Relaxed structures: P41212 MgAs4(101) on P63mc ZnO(11-20)

1 cell of MgAs4(101) on 3 of ZnO(11-20), with [010] along [0001]; the film is strained by +0.3% and −3.7% in the plane and +1.6% along its normal. The learned potential PET-MAD placed the film on the substrate, for up to three pairs of terminations. DFT then relaxed up to 6 Å on each side of the interface, with the rest of the substrate held and the rest of the film rigid, and the same atoms of each slab alone.

The interface (80 As, 20 Mg, 84 O and 84 Zn atoms), relaxed in r2SCAN+rVV10:
268
Lattice="5.2019 0 0 0 16.7942 0 0 0 61.44" pbc="T T F"
O 3.242 0.98 6.848
O 3.242 6.578 6.848
O 3.242 12.176 6.848
O 0.642 4.628 6.85
O 0.642 10.227 6.85
O 0.642 15.825 6.85
Zn 5.065 0.711 7.094
Zn 2.465 4.895 7.096
Zn 5.065 6.309 7.094
Zn 2.465 10.493 7.096
Zn 5.065 11.907 7.094
Zn 2.465 16.091 7.096
Zn 2.601 1.911 8.418
Zn 0 3.692 8.417
Zn 2.601 7.509 8.418
Zn 0 9.29 8.417
Zn 2.601 13.107 8.418
Zn 0 14.888 8.417
O 0.631 1.843 8.47
O 3.232 3.761 8.468
O 0.631 7.442 8.47
O 3.232 9.359 8.468
O 0.631 13.04 8.47
O 3.232 14.957 8.468
O 3.218 0.95 10.066
Zn 5.193 0.916 10.1
O 0.618 4.651 10.067
Zn 2.592 4.683 10.101
O 3.218 6.548 10.066
Zn 5.193 6.514 10.1
O 0.618 10.249 10.067
Zn 2.592 10.281 10.101
O 3.218 12.146 10.066
Zn 5.193 12.112 10.1
O 0.618 15.847 10.067
Zn 2.592 15.879 10.101
O 0.627 1.866 11.689
Zn 2.603 1.866 11.689
Zn 0.002 3.732 11.689
O 3.228 3.732 11.689
O 0.627 7.464 11.689
Zn 2.603 7.464 11.689
Zn 0.002 9.33 11.689
O 3.228 9.33 11.689
O 0.627 13.062 11.689
Zn 2.603 13.062 11.689
Zn 0.002 14.928 11.689
O 3.228 14.928 11.689
Zn 0.002 0.933 13.305
O 3.228 0.933 13.305
O 0.627 4.665 13.305
Zn 2.603 4.665 13.305
Zn 0.002 6.531 13.305
O 3.228 6.531 13.305
O 0.627 10.263 13.305
Zn 2.603 10.263 13.305
Zn 0.002 12.129 13.305
O 3.228 12.129 13.305
O 0.627 15.861 13.305
Zn 2.603 15.861 13.305
O 0.627 1.866 14.921
Zn 2.603 1.866 14.921
Zn 0.002 3.732 14.921
O 3.228 3.732 14.921
O 0.627 7.464 14.921
Zn 2.603 7.464 14.921
Zn 0.002 9.33 14.921
O 3.228 9.33 14.921
O 0.627 13.062 14.921
Zn 2.603 13.062 14.921
Zn 0.002 14.928 14.921
O 3.228 14.928 14.921
Zn 0.002 0.933 16.537
O 3.228 0.933 16.537
O 0.627 4.665 16.537
Zn 2.603 4.665 16.537
Zn 0.002 6.531 16.537
O 3.228 6.531 16.537
O 0.627 10.263 16.537
Zn 2.603 10.263 16.537
Zn 0.002 12.129 16.537
O 3.228 12.129 16.537
O 0.627 15.861 16.537
Zn 2.603 15.861 16.537
O 0.627 1.866 18.153
Zn 2.603 1.866 18.153
Zn 0.002 3.732 18.153
O 3.228 3.732 18.153
O 0.627 7.464 18.153
Zn 2.603 7.464 18.153
Zn 0.002 9.33 18.153
O 3.228 9.33 18.153
O 0.627 13.062 18.153
Zn 2.603 13.062 18.153
Zn 0.002 14.928 18.153
O 3.228 14.928 18.153
Zn 0.002 0.933 19.769
O 3.228 0.933 19.769
O 0.627 4.665 19.769
Zn 2.603 4.665 19.769
Zn 0.002 6.531 19.769
O 3.228 6.531 19.769
O 0.627 10.263 19.769
Zn 2.603 10.263 19.769
Zn 0.002 12.129 19.769
O 3.228 12.129 19.769
O 0.627 15.861 19.769
Zn 2.603 15.861 19.769
O 0.627 1.866 21.385
Zn 2.603 1.866 21.385
Zn 0.002 3.732 21.385
O 3.228 3.732 21.385
O 0.627 7.464 21.385
Zn 2.603 7.464 21.385
Zn 0.002 9.33 21.385
O 3.228 9.33 21.385
O 0.627 13.062 21.385
Zn 2.603 13.062 21.385
Zn 0.002 14.928 21.385
O 3.228 14.928 21.385
O 0.637 4.729 22.935
O 3.221 0.912 22.957
Zn 5.187 0.911 22.973
Zn 2.604 4.737 22.973
Zn 5.197 6.588 23.016
O 3.223 12.059 22.972
Zn 5.198 12.079 22.975
O 0.622 15.85 22.999
Zn 2.587 15.856 22.961
O 3.22 6.598 23.055
O 0.612 10.21 23.062
Zn 2.599 10.187 23.056
O 0.591 1.918 24.54
Zn 2.552 1.994 24.456
Zn 5.186 3.774 24.497
O 3.235 14.803 24.497
O 3.226 3.82 24.601
O 0.622 7.504 24.622
Zn 2.601 12.938 24.609
O 0.629 12.975 24.609
Zn 5.201 14.83 24.559
Zn 2.591 7.442 24.735
Zn 5.181 9.356 24.735
O 3.19 9.338 24.759
Zn 2.545 15.919 25.9
O 3.153 0.947 25.96
O 0.702 4.762 26.041
Zn 5.095 0.962 26.127
O 0.611 15.906 26.112
Zn 2.654 4.615 26.345
Zn 0.002 6.601 26.25
Zn 0.055 12.047 26.286
O 3.275 12.076 26.26
O 3.224 6.519 26.392
Zn 2.541 10.216 26.413
O 0.548 10.155 26.48
Zn 5.187 3.853 27.504
Zn 2.346 1.664 27.625
O 3.39 15.182 27.555
O 0.449 1.948 27.725
O 0.855 13.084 27.687
Zn 0.158 14.822 27.677
O 3.26 3.414 27.8
O 0.644 7.438 27.833
Zn 2.753 13.216 27.752
Zn 2.527 7.362 28.064
Zn 5.002 9.113 28.066
O 3.051 9.372 28.154
As 3.312 16.523 28.906
Mg 4.378 2.369 29.269
As 0.53 4.971 29.673
Mg 2.285 10.258 29.759
As 1.274 15.698 29.761
As 3.414 12.724 30.042
As 3.806 6.382 30.172
As 5.151 8.323 30.93
As 0.388 0.72 31.014
As 2.354 2.106 31.285
As 0.164 12.002 31.31
As 2.666 14.559 31.423
As 1.044 4.113 31.882
As 3.148 9.245 31.965
As 2.856 5.657 32.387
As 0.876 13.75 32.797
Mg 4.692 16.069 33.064
As 4.025 11.113 33.169
As 3.293 1.582 33.448
Mg 1.456 7.795 33.359
Mg 4.185 3.999 34.218
As 0.703 10.227 34.412
As 1.417 0.654 34.671
Mg 2.104 12.517 34.818
As 0.003 6.288 35.087
As 3.654 14.705 35.082
As 3.442 7.825 35.712
As 0.374 2.394 35.998
As 2.237 3.859 36.461
As 4.838 9.685 36.528
As 0.207 13.859 36.526
As 2.81 16.479 36.468
As 2.972 11.146 36.994
As 0.839 5.715 37.281
As 2.6 7.254 37.901
As 1.055 15.632 37.91
Mg 4.709 1.027 38.179
As 4.011 12.889 38.32
As 3.272 3.278 38.584
Mg 1.546 9.611 38.718
Mg 4.148 5.677 39.469
As 0.669 12.016 39.598
As 1.417 2.402 39.863
Mg 2.104 14.265 40.011
As 0.003 8.035 40.28
As 3.654 16.453 40.275
As 3.442 9.573 40.904
As 0.374 4.141 41.19
As 2.81 1.432 41.66
As 2.237 5.607 41.654
As 4.838 11.432 41.721
As 0.207 15.606 41.719
As 2.972 12.894 42.187
As 0.839 7.463 42.474
As 1.055 0.585 43.102
As 2.6 9.002 43.094
Mg 4.709 2.775 43.371
As 4.011 14.637 43.513
As 3.272 5.026 43.777
Mg 1.546 11.358 43.91
Mg 4.148 7.424 44.661
As 0.669 13.764 44.79
As 1.417 4.15 45.056
Mg 2.104 16.012 45.203
As 3.654 1.407 45.468
As 0.003 9.783 45.472
As 3.442 11.321 46.097
As 0.374 5.889 46.383
As 2.237 7.354 46.847
As 0.207 0.56 46.912
As 2.81 3.18 46.853
As 4.838 13.18 46.913
As 2.972 14.642 47.379
As 0.839 9.21 47.667
As 1.055 2.333 48.295
As 2.6 10.749 48.286
Mg 4.709 4.522 48.564
As 4.011 16.384 48.705
As 3.272 6.773 48.969
Mg 1.487 13.074 49.111
Mg 4.026 9.236 49.914
As 0.605 15.512 50.085
As 1.411 5.893 50.167
Mg 2.134 1.034 50.343
As 3.779 3.141 50.707
As 0.025 11.485 50.738
As 3.308 12.879 51.273
As 0.543 7.807 51.371
As 2.796 4.938 51.963
As 0.438 2.394 52.096
As 4.541 14.802 52.052
As 2.465 8.986 52.16
As 3.111 16.736 52.635
As 0.937 10.718 52.915
Mg 4.911 6.051 52.973
As 1.295 4.065 53.638
As 2.736 12.256 53.552
Mg 1.195 14.292 53.801
As 4.776 1.123 54.008
As 1.603 16.67 54.634

The strained slab of P41212 MgAs4(101) alone (80 As and 20 Mg atoms), relaxed in r2SCAN+rVV10:
100
Lattice="5.2019 0 0 0 16.7942 0 0 0 40.32" pbc="T T F"
As 4.229 0.38 7.238
As 2.209 15.91 7.84
Mg 3.792 2.786 8.049
As 3.903 12.94 8.196
As 0.188 4.778 8.256
Mg 2.305 10.944 8.844
As 3.553 6.306 8.886
As 0.523 0.289 9.2
As 5.095 8.058 9.62
As 3.071 14.612 9.726
As 1.954 2.224 9.809
As 0.204 12.08 9.87
As 0.718 4.189 10.543
As 3.175 9.236 10.489
As 2.678 5.525 11.066
As 1.194 13.887 11.105
Mg 4.745 15.998 11.498
As 4.061 11.104 11.711
As 3.216 1.502 11.758
Mg 1.41 7.787 11.885
Mg 4.097 3.942 12.729
As 0.746 10.229 12.92
As 1.412 0.64 13.141
Mg 2.099 12.503 13.289
As 5.199 6.274 13.558
As 3.648 14.691 13.553
As 3.437 7.811 14.182
As 0.368 2.38 14.468
As 2.232 3.845 14.932
As 2.804 16.464 14.938
As 4.833 9.671 14.999
As 0.202 13.845 14.997
As 2.967 11.132 15.465
As 0.833 5.701 15.752
As 2.595 7.24 16.372
As 1.05 15.618 16.38
Mg 4.704 1.013 16.65
As 4.006 12.875 16.791
As 3.267 3.264 17.055
Mg 1.541 9.597 17.189
Mg 4.143 5.663 17.939
As 0.663 12.002 18.068
As 1.412 2.388 18.334
Mg 2.099 14.25 18.481
As 3.648 16.439 18.746
As 5.199 8.021 18.75
As 3.437 9.559 19.375
As 0.368 4.127 19.661
As 2.804 1.418 20.131
As 2.232 5.593 20.125
As 4.833 11.418 20.191
As 0.202 15.592 20.19
As 2.967 12.88 20.657
As 0.833 7.448 20.945
As 1.05 0.571 21.573
As 2.595 8.988 21.565
Mg 4.704 2.76 21.842
As 4.006 14.623 21.983
As 3.267 5.011 22.247
Mg 1.541 11.344 22.381
Mg 4.143 7.41 23.132
As 0.663 13.75 23.261
As 1.412 4.136 23.527
Mg 2.099 15.998 23.674
As 3.648 1.393 23.938
As 5.199 9.769 23.943
As 3.437 11.307 24.568
As 0.368 5.875 24.853
As 2.804 3.166 25.324
As 2.232 7.34 25.317
As 0.202 0.546 25.382
As 4.833 13.166 25.384
As 2.967 14.627 25.85
As 0.833 9.196 26.137
As 1.05 2.319 26.765
As 2.595 10.735 26.757
Mg 4.704 4.508 27.035
As 4.006 16.37 27.176
As 3.267 6.759 27.44
Mg 1.481 13.059 27.582
Mg 4.021 9.222 28.384
As 1.406 5.878 28.638
As 0.599 15.498 28.556
Mg 2.129 1.02 28.813
As 3.773 3.127 29.177
As 0.02 11.471 29.209
As 3.303 12.865 29.744
As 0.537 7.793 29.842
As 2.791 4.924 30.433
As 4.535 14.788 30.523
As 0.433 2.38 30.567
As 2.46 8.972 30.631
As 3.106 16.722 31.106
Mg 4.906 6.037 31.444
As 0.932 10.704 31.386
As 2.73 12.242 32.023
As 1.289 4.051 32.108
Mg 1.19 14.278 32.271
As 4.771 1.109 32.479
As 1.597 16.656 33.105

The interface (80 As, 20 Mg, 84 O and 84 Zn atoms), relaxed in r2SCAN+rVV10:
268
Lattice="5.2019 0 0 0 16.7942 0 0 0 61.44" pbc="T T F"
O 3.242 0.98 6.843
O 0.642 4.628 6.845
O 3.242 6.578 6.843
O 0.642 10.227 6.845
O 3.242 12.176 6.843
O 0.642 15.825 6.845
Zn 5.065 0.711 7.088
Zn 2.465 4.895 7.091
Zn 5.065 6.309 7.088
Zn 2.465 10.493 7.091
Zn 5.065 11.907 7.088
Zn 2.465 16.091 7.091
Zn 2.601 1.911 8.413
Zn 0 3.692 8.412
Zn 2.601 7.509 8.413
Zn 0 9.29 8.412
Zn 2.601 13.107 8.413
Zn 0 14.888 8.412
O 0.631 1.843 8.464
O 3.232 3.761 8.463
O 0.631 7.442 8.464
O 3.232 9.359 8.463
O 0.631 13.04 8.464
O 3.232 14.957 8.463
O 3.218 0.95 10.061
Zn 5.193 0.916 10.094
O 0.618 4.651 10.062
Zn 2.592 4.683 10.096
O 3.218 6.548 10.061
Zn 5.193 6.514 10.094
O 0.618 10.249 10.062
Zn 2.592 10.281 10.096
O 3.218 12.146 10.061
Zn 5.193 12.112 10.094
O 0.618 15.847 10.062
Zn 2.592 15.879 10.096
O 0.627 1.866 11.683
Zn 2.603 1.866 11.683
Zn 0.002 3.732 11.683
O 3.228 3.732 11.683
O 0.627 7.464 11.683
Zn 2.603 7.464 11.683
Zn 0.002 9.33 11.683
O 3.228 9.33 11.683
O 0.627 13.062 11.683
Zn 2.603 13.062 11.683
Zn 0.002 14.928 11.683
O 3.228 14.928 11.683
Zn 0.002 0.933 13.299
O 3.228 0.933 13.299
O 0.627 4.665 13.299
Zn 2.603 4.665 13.299
Zn 0.002 6.531 13.299
O 3.228 6.531 13.299
O 0.627 10.263 13.299
Zn 2.603 10.263 13.299
Zn 0.002 12.129 13.299
O 3.228 12.129 13.299
O 0.627 15.861 13.299
Zn 2.603 15.861 13.299
O 0.627 1.866 14.915
Zn 2.603 1.866 14.915
Zn 0.002 3.732 14.915
O 3.228 3.732 14.915
O 0.627 7.464 14.915
Zn 2.603 7.464 14.915
Zn 0.002 9.33 14.915
O 3.228 9.33 14.915
O 0.627 13.062 14.915
Zn 2.603 13.062 14.915
Zn 0.002 14.928 14.915
O 3.228 14.928 14.915
Zn 0.002 0.933 16.532
O 3.228 0.933 16.532
O 0.627 4.665 16.532
Zn 2.603 4.665 16.532
Zn 0.002 6.531 16.532
O 3.228 6.531 16.532
O 0.627 10.263 16.532
Zn 2.603 10.263 16.532
Zn 0.002 12.129 16.532
O 3.228 12.129 16.532
O 0.627 15.861 16.532
Zn 2.603 15.861 16.532
O 0.627 1.866 18.148
Zn 2.603 1.866 18.148
Zn 0.002 3.732 18.148
O 3.228 3.732 18.148
O 0.627 7.464 18.148
Zn 2.603 7.464 18.148
Zn 0.002 9.33 18.148
O 3.228 9.33 18.148
O 0.627 13.062 18.148
Zn 2.603 13.062 18.148
Zn 0.002 14.928 18.148
O 3.228 14.928 18.148
Zn 0.002 0.933 19.764
O 3.228 0.933 19.764
O 0.627 4.665 19.764
Zn 2.603 4.665 19.764
Zn 0.002 6.531 19.764
O 3.228 6.531 19.764
O 0.627 10.263 19.764
Zn 2.603 10.263 19.764
Zn 0.002 12.129 19.764
O 3.228 12.129 19.764
O 0.627 15.861 19.764
Zn 2.603 15.861 19.764
O 0.627 1.866 21.38
Zn 2.603 1.866 21.38
Zn 0.002 3.732 21.38
O 3.228 3.732 21.38
O 0.627 7.464 21.38
Zn 2.603 7.464 21.38
Zn 0.002 9.33 21.38
O 3.228 9.33 21.38
O 0.627 13.062 21.38
Zn 2.603 13.062 21.38
Zn 0.002 14.928 21.38
O 3.228 14.928 21.38
O 3.243 12.079 22.927
Zn 0.037 0.949 23.018
O 3.262 0.934 22.986
O 0.656 4.642 23.006
Zn 2.633 4.642 23.015
Zn 0.023 6.515 22.997
O 3.251 6.499 22.968
O 0.626 10.238 23.016
Zn 2.598 10.223 23.001
Zn 0.008 12.098 22.98
O 0.633 15.867 23.002
Zn 2.607 15.879 22.969
Zn 2.578 13.05 24.458
O 0.703 1.864 24.649
Zn 2.679 1.875 24.59
O 3.305 3.724 24.632
O 0.65 7.415 24.626
Zn 2.624 7.389 24.599
O 3.235 9.248 24.561
Zn 5.201 9.275 24.618
O 0.613 13.045 24.603
Zn 0.001 14.912 24.6
O 3.229 14.898 24.553
Zn 0.08 3.749 24.655
O 3.206 11.93 25.97
O 3.36 0.845 26.178
O 3.299 6.532 26.227
Zn 2.557 10.078 26.213
Zn 5.124 12.053 26.212
Zn 2.593 15.823 26.167
O 0.626 15.868 26.235
Zn 0.148 0.964 26.297
O 0.766 4.638 26.276
Zn 2.744 4.673 26.3
Zn 0.073 6.501 26.299
O 0.591 10.21 26.27
Zn 2.289 12.882 27.264
Zn 2.888 2.001 27.621
O 3.1 14.585 27.577
O 0.521 13.121 27.742
O 3.486 3.731 27.826
Zn 2.571 7.503 27.799
Zn 5.073 9.123 27.759
O 3.211 9.313 27.824
Zn 5.04 14.926 27.764
O 0.958 1.888 27.91
Zn 0.204 3.753 27.915
O 0.675 7.421 27.886
Mg 2.83 14.412 29.491
As 3.942 16.751 29.528
Mg 1.159 0.918 29.584
As 3.529 6.581 29.9
As 0.175 4.827 30.199
As 4.407 12.344 30.153
As 0.711 14.05 30.981
As 4.34 8.544 31.109
As 2.254 9.874 31.471
As 1.745 6.188 31.555
As 4.024 3.332 31.652
As 4.638 16.024 31.788
As 1.392 0.611 32.196
As 3.539 11.819 32.347
As 3.204 5.059 33.106
As 1.798 13.401 33.054
As 0.343 2.433 33.421
Mg 4.809 7.317 33.429
As 1.185 9.482 33.663
Mg 2.788 15.824 33.926
Mg 0.199 11.85 34.563
As 3.722 1.464 34.736
As 2.952 8.63 35.03
Mg 2.265 3.699 35.178
As 0.715 5.887 35.442
As 4.366 14.263 35.447
As 0.927 15.801 36.072
As 3.995 10.37 36.357
As 1.559 7.66 36.827
As 2.131 11.835 36.821
As 4.733 0.867 36.888
As 4.162 5.04 36.886
As 1.397 2.328 37.354
As 3.53 13.691 37.641
As 3.314 6.814 38.269
As 1.768 15.23 38.261
Mg 4.862 9.003 38.539
As 0.358 4.071 38.68
As 1.097 11.254 38.944
Mg 2.823 0.792 39.078
Mg 0.221 13.653 39.829
As 3.7 3.198 39.957
As 2.952 10.378 40.223
Mg 2.265 5.446 40.37
As 0.715 7.635 40.635
As 4.366 16.011 40.639
As 0.927 0.755 41.264
As 3.995 12.117 41.55
As 1.559 9.408 42.02
As 2.131 13.582 42.014
As 4.733 2.614 42.08
As 4.162 6.788 42.079
As 1.397 4.076 42.546
As 3.53 15.438 42.834
As 1.768 0.183 43.454
As 3.314 8.561 43.462
Mg 4.862 10.75 43.731
As 0.358 5.818 43.872
As 1.097 13.002 44.136
Mg 2.823 2.54 44.27
Mg 0.221 15.4 45.021
As 3.7 4.945 45.15
As 2.952 12.126 45.416
Mg 2.265 7.194 45.563
As 4.366 0.965 45.832
As 0.715 9.383 45.827
As 0.927 2.502 46.457
As 3.995 13.865 46.742
As 1.559 11.156 47.213
As 2.131 15.33 47.206
As 4.733 4.362 47.273
As 4.162 8.536 47.271
As 1.397 5.823 47.739
As 3.53 0.392 48.026
As 1.768 1.931 48.646
As 3.314 10.309 48.655
Mg 4.862 12.498 48.924
As 0.358 7.566 49.065
As 1.097 14.749 49.329
Mg 2.796 4.315 49.52
Mg 0.253 0.383 50.192
As 3.732 6.713 50.397
As 2.954 13.83 50.511
Mg 2.317 8.986 50.846
As 4.37 2.726 51.013
As 0.692 11.12 50.995
As 0.915 4.277 51.719
As 3.954 15.636 51.719
As 1.611 12.894 52.338
As 2.005 0.066 52.449
As 4.728 6.141 52.53
As 4.172 10.318 52.576
As 3.361 2.04 53.109
As 1.409 7.618 53.138
Mg 4.906 14.297 53.733
As 1.816 3.713 53.911
As 3.232 12.095 53.934
As 0.509 9.461 54.223
Mg 0.373 1.55 54.462
As 1.452 16.047 54.691

The strained slab of P41212 MgAs4(101) alone (80 As and 20 Mg atoms), relaxed in r2SCAN+rVV10:
100
Lattice="5.2019 0 0 0 16.7942 0 0 0 38.4" pbc="T T F"
As 4.35 16.721 6.507
Mg 3.095 14.5 6.722
As 0.933 3.809 7.242
As 4.538 12.339 7.304
Mg 2.529 1.591 7.451
As 3.666 6.43 7.729
As 0.924 13.974 8.117
As 4.209 8.631 8.153
As 1.618 5.591 8.739
As 2.244 9.952 8.703
As 4.457 3.025 8.823
As 4.812 15.962 8.784
As 1.572 0.357 9.535
As 3.673 11.795 9.51
As 3.525 4.866 10.106
As 1.923 13.329 10.225
Mg 5.06 7.101 10.466
As 0.567 2.17 10.726
As 1.315 9.311 10.854
Mg 3.041 15.635 11.081
Mg 0.375 11.702 11.726
As 3.892 1.281 11.939
As 3.152 8.44 12.182
Mg 2.465 3.508 12.33
As 0.915 5.696 12.594
As 4.566 14.073 12.599
As 1.127 15.611 13.223
As 4.195 10.179 13.509
As 4.933 0.676 14.04
As 4.362 4.85 14.038
As 1.759 7.469 13.979
As 2.331 11.644 13.973
As 1.597 2.137 14.505
As 3.73 13.5 14.793
As 3.514 6.623 15.421
As 1.968 15.039 15.413
Mg 5.061 8.812 15.69
As 0.558 3.88 15.831
As 1.297 11.063 16.096
Mg 3.022 0.602 16.229
Mg 0.421 13.462 16.98
As 3.9 3.007 17.109
As 3.152 10.187 17.375
Mg 2.465 5.256 17.522
As 0.915 7.444 17.787
As 4.566 15.821 17.791
As 1.127 0.564 18.416
As 4.195 11.927 18.702
As 4.933 2.424 19.232
As 4.362 6.597 19.231
As 1.759 9.217 19.172
As 2.331 13.392 19.166
As 1.597 3.885 19.698
As 3.73 15.248 19.986
As 3.514 8.371 20.614
As 1.968 16.787 20.605
Mg 5.061 10.56 20.883
As 0.558 5.628 21.024
As 1.297 12.811 21.288
Mg 3.022 2.349 21.422
Mg 0.421 15.21 22.173
As 3.9 4.755 22.302
As 3.152 11.935 22.567
Mg 2.465 7.003 22.715
As 4.566 0.774 22.984
As 0.915 9.192 22.979
As 1.127 2.312 23.609
As 4.195 13.674 23.894
As 4.933 4.171 24.425
As 4.362 8.345 24.423
As 1.759 10.965 24.364
As 2.331 15.14 24.358
As 1.597 5.633 24.891
As 3.73 0.201 25.178
As 1.968 1.74 25.798
As 3.514 10.118 25.806
Mg 5.061 12.307 26.076
As 0.558 7.375 26.217
As 1.297 14.559 26.481
Mg 2.996 4.125 26.672
Mg 0.453 0.193 27.344
As 3.932 6.522 27.549
As 3.154 13.64 27.663
Mg 2.517 8.796 27.997
As 0.892 10.929 28.147
As 4.569 2.535 28.165
As 1.115 4.086 28.871
As 4.154 15.445 28.871
As 1.811 12.704 29.49
As 2.205 16.669 29.601
As 4.927 5.95 29.682
As 4.372 10.127 29.728
As 3.561 1.849 30.261
As 1.609 7.427 30.29
Mg 5.106 14.106 30.885
As 2.016 3.522 31.063
As 3.432 11.905 31.086
As 0.709 9.271 31.375
Mg 0.573 1.36 31.614
As 1.652 15.857 31.843
